Relaxed point defects in PtCuAl4 (P4/mmm)

Each is one defect in a periodic cell, named by the atoms that it adds and removes. Nearby atoms may have rearranged, and its site needn't be the most stable one. Unless it was free, the lattice is the bulk crystal's, which may come from another functional.

One interstitial H atom (Al32Cu8HPt8), relaxed in r2SCAN with the lattice free:
49
Lattice="8.2629 0 5.8106 8.2629 0 -5.8106 0 8.2629 -5.8106" pbc="T T T"
Al 8.268 6.207 -10.137
Al 8.258 6.194 -7.309
Al 10.332 8.204 -7.28
Al 6.192 8.261 -7.309
Pt 4.145 4.148 -5.82
Pt 8.27 4.133 -5.814
Pt 8.255 8.258 -5.82
Pt 12.408 8.258 -5.82
Al 6.205 0.008 -4.327
Al 10.332 0.002 -4.32
Al 4.132 2.071 -4.337
Al 8.262 2.071 -4.32
Al 12.401 2.071 -4.32
Al 2.069 4.135 -4.337
Al 6.205 4.135 -4.327
Al 10.332 4.141 -4.32
Al 14.459 4.135 -4.327
Al 4.132 6.207 -4.327
Al 8.268 6.198 -4.327
Al 12.395 6.198 -4.327
Cu 6.189 2.071 -2.915
Cu 10.332 2.071 -2.917
Cu 2.069 6.191 -2.915
Cu 6.2 6.203 -2.916
Cu 10.332 6.214 -2.915
Cu 14.463 6.203 -2.916
Al 4.131 2.071 -1.496
Al 8.202 2.071 -1.47
Al 12.462 2.071 -1.47
Al 2.069 4.133 -1.496
Al 6.192 4.144 -1.498
Al 14.471 4.144 -1.498
Al 10.332 4.201 -1.47
Al 4.142 6.194 -1.498
Al 8.258 6.211 -1.498
Al 12.405 6.211 -1.498
Al 6.209 8.261 -1.498
H 10.332 2.071 -1.369
Pt 0.008 0.01 -0.003
Pt 4.13 0.01 -0.003
Pt 4.13 4.133 -0.003
Pt 8.255 4.148 -0.01
Al 6.196 0.008 1.484
Al 10.332 0.008 1.474
Al 8.268 2.071 1.474
Cu 6.212 2.071 2.895
Cu 10.332 2.071 2.894
Al 10.332 0.009 4.314
Al 8.27 2.071 4.314
